Relaxed point defects in WSeS (P-3m1)

Each is one defect in a periodic cell, named by the atoms that it adds and removes. Nearby atoms may have rearranged, and its site needn't be the most stable one. Unless it was free, the lattice is the bulk crystal's, which may come from another functional.

P in place of one S atom (PS17Se18W18, atomic moments summing to 0.9 μB), relaxed in r2SCAN+rVV10:
54
Lattice="9.7007 0 0 4.8503 8.401 0 0 0 12.8296" pbc="T T T"
S 1.61 0.936 1.518
S 4.851 0.933 1.52
S 8.091 0.937 1.517
S 3.233 3.733 1.52
S 6.468 3.733 1.52
S 9.701 3.726 1.518
S 4.85 6.535 1.52
S 8.084 6.534 1.521
S 11.318 6.534 1.52
W 3.227 1.861 3.043
W 6.464 1.861 3.043
W 9.697 1.862 3.049
W 4.845 4.662 3.042
W 8.08 4.661 3.044
W 11.311 4.661 3.043
W 6.462 7.465 3.044
W 9.696 7.462 3.044
W 12.93 7.465 3.043
Se 1.617 0.932 4.746
Se 4.85 0.933 4.742
Se 8.082 0.932 4.745
Se 3.233 3.733 4.741
Se 6.466 3.733 4.741
Se 9.7 3.734 4.745
Se 4.849 6.534 4.742
Se 8.083 6.533 4.742
Se 11.318 6.533 4.742
Se 3.231 1.86 8.08
Se 6.465 1.861 8.08
Se 9.699 1.857 8.083
Se 4.845 4.654 8.078
Se 8.073 4.653 8.08
Se 11.319 4.654 8.08
Se 6.457 7.451 8.079
Se 9.698 7.456 8.078
Se 12.938 7.453 8.08
W 1.613 0.927 9.786
W 4.853 0.931 9.772
W 8.094 0.93 9.79
W 3.239 3.728 9.779
W 6.461 3.727 9.779
W 9.7 3.723 9.786
W 4.849 6.519 9.779
W 8.085 6.527 9.771
W 11.323 6.525 9.772
S 3.231 1.853 11.295
S 6.46 1.854 11.298
P 9.697 1.854 11.327
S 4.845 4.653 11.301
S 8.076 4.657 11.293
S 11.315 4.655 11.295
S 6.463 7.45 11.293
S 9.697 7.454 11.289
S 12.929 7.451 11.298

P in place of one S atom (PS37Se38W38, charge -1), relaxed in r2SCAN+rVV10:
114
Lattice="-11.3174 -8.401 0 -12.9342 5.6007 0 -6.4671 0 -12.8296" pbc="T T T"
S -16.168 -7.467 -11.28
S -24.252 -4.668 -11.283
S -21.019 -4.667 -11.28
S -17.785 -4.666 -11.28
S -14.551 -4.666 -11.28
S -25.869 -1.867 -11.281
S -22.636 -1.867 -11.28
S -19.402 -1.867 -11.28
S -16.168 -1.866 -11.28
S -12.935 -1.866 -11.28
S -9.701 -1.866 -11.28
S -24.252 0.934 -11.28
S -21.018 0.934 -11.28
S -17.785 0.934 -11.28
S -14.55 0.934 -11.283
S -11.319 0.934 -11.283
S -8.085 0.934 -11.28
S -19.402 3.735 -11.28
S -16.168 3.734 -11.281
W -17.785 -6.534 -9.75
W -14.551 -6.534 -9.751
W -25.868 -3.734 -9.752
W -22.636 -3.735 -9.751
W -19.402 -3.733 -9.75
W -16.168 -3.733 -9.751
W -12.934 -3.734 -9.751
W -24.252 -0.934 -9.751
W -21.018 -0.933 -9.751
W -17.785 -0.933 -9.751
W -14.551 -0.932 -9.751
W -11.318 -0.932 -9.751
W -8.084 -0.933 -9.751
W -22.635 1.867 -9.751
W -19.402 1.868 -9.751
W -16.167 1.867 -9.751
W -12.934 1.867 -9.754
W -9.702 1.867 -9.751
W -17.785 4.668 -9.751
Se -16.17 -7.469 -8.052
Se -21.021 -4.67 -8.052
Se -17.787 -4.669 -8.051
Se -14.553 -4.669 -8.051
Se -11.319 -4.669 -8.052
Se -25.871 -1.869 -8.052
Se -22.637 -1.87 -8.052
Se -19.403 -1.869 -8.052
Se -16.169 -1.868 -8.052
Se -12.936 -1.868 -8.052
Se -9.703 -1.868 -8.052
Se -21.02 0.932 -8.052
Se -17.786 0.933 -8.052
Se -14.552 0.933 -8.052
Se -11.32 0.932 -8.051
Se -8.086 0.932 -8.051
Se -19.403 3.733 -8.051
Se -16.169 3.732 -8.052
Se -12.936 3.731 -8.052
Se -17.78 -6.533 -4.782
Se -14.546 -6.527 -4.777
Se -11.314 -6.53 -4.777
Se -22.633 -3.731 -4.776
Se -19.402 -3.735 -4.778
Se -16.158 -3.734 -4.777
Se -12.927 -3.731 -4.776
Se -9.693 -3.733 -4.777
Se -21.016 -0.934 -4.777
Se -17.78 -0.936 -4.777
Se -14.543 -0.932 -4.778
Se -11.31 -0.93 -4.777
Se -8.075 -0.935 -4.778
Se -4.85 -0.937 -4.778
Se -19.397 1.865 -4.776
Se -16.164 1.865 -4.777
Se -12.931 1.871 -4.777
Se -9.697 1.874 -4.778
Se -14.55 4.67 -4.777
W -12.93 -7.466 -3.082
W -21.021 -4.664 -3.079
W -17.782 -4.68 -3.077
W -14.542 -4.664 -3.078
W -11.312 -4.666 -3.078
W -8.081 -4.671 -3.078
W -22.636 -1.866 -3.078
W -19.401 -1.868 -3.082
W -16.162 -1.867 -3.082
W -12.928 -1.866 -3.08
W -9.697 -1.87 -3.082
W -6.464 -1.874 -3.079
W -17.782 0.928 -3.079
W -14.549 0.932 -3.079
W -11.317 0.935 -3.083
W -8.071 0.939 -3.077
W -4.858 0.937 -3.076
W -16.166 3.729 -3.082
W -12.935 3.735 -3.08
S -14.553 -6.535 -1.552
S -19.396 -3.739 -1.553
S -16.167 -3.739 -1.553
S -17.781 -0.94 -1.553
S -14.546 -0.936 -1.551
S -11.31 -0.931 -1.553
S -8.077 -0.93 -1.553
S -4.85 -0.932 -1.553
S -16.167 1.864 -1.551
S -12.932 1.868 -1.551
S -9.694 1.867 -1.554
S -14.553 4.669 -1.553
S -11.317 -6.532 -1.549
S -22.636 -3.733 -1.55
S -12.928 -3.732 -1.549
S -9.694 -3.734 -1.549
S -6.464 -3.739 -1.55
S -21.016 -0.938 -1.549
P -6.464 1.866 -1.491

P in place of one S atom (PS17Se18W18, atomic moments summing to 0.9 μB), relaxed in HSE06:
54
Lattice="9.7007 0 0 4.8503 8.401 0 0 0 12.8296" pbc="T T T"
S 1.609 0.936 1.548
S 8.089 0.936 1.547
S 9.699 3.726 1.548
S 4.849 0.932 1.55
S 3.231 3.732 1.55
S 6.466 3.732 1.55
S 4.849 6.534 1.55
S 8.082 6.533 1.551
S 11.316 6.533 1.551
W 3.225 1.86 3.054
W 6.462 1.86 3.054
W 9.695 1.861 3.06
W 4.843 4.662 3.053
W 8.079 4.66 3.054
W 11.309 4.661 3.054
W 6.46 7.464 3.054
W 9.694 7.462 3.055
W 12.928 7.464 3.054
Se 1.618 0.933 4.732
Se 4.851 0.934 4.728
Se 8.083 0.933 4.731
Se 3.233 3.734 4.728
Se 6.467 3.734 4.728
Se 9.701 3.735 4.731
Se 4.85 6.535 4.728
Se 8.084 6.534 4.728
Se 11.318 6.534 4.728
Se 3.231 1.86 8.093
Se 6.464 1.861 8.094
Se 9.698 1.855 8.097
Se 4.845 4.653 8.092
Se 8.071 4.651 8.093
Se 11.319 4.653 8.094
Se 6.456 7.448 8.093
Se 9.697 7.455 8.093
Se 12.937 7.451 8.093
W 1.618 0.925 9.774
W 4.855 0.932 9.763
W 8.093 0.929 9.778
W 3.242 3.729 9.769
W 6.462 3.728 9.769
W 9.702 3.727 9.774
W 4.851 6.519 9.769
W 8.086 6.527 9.761
W 11.326 6.526 9.762
S 3.233 1.855 11.265
S 6.462 1.855 11.268
P 9.699 1.855 11.294
S 4.847 4.654 11.271
S 8.077 4.657 11.263
S 11.317 4.656 11.264
S 6.464 7.45 11.263
S 9.698 7.455 11.258
S 12.931 7.451 11.268
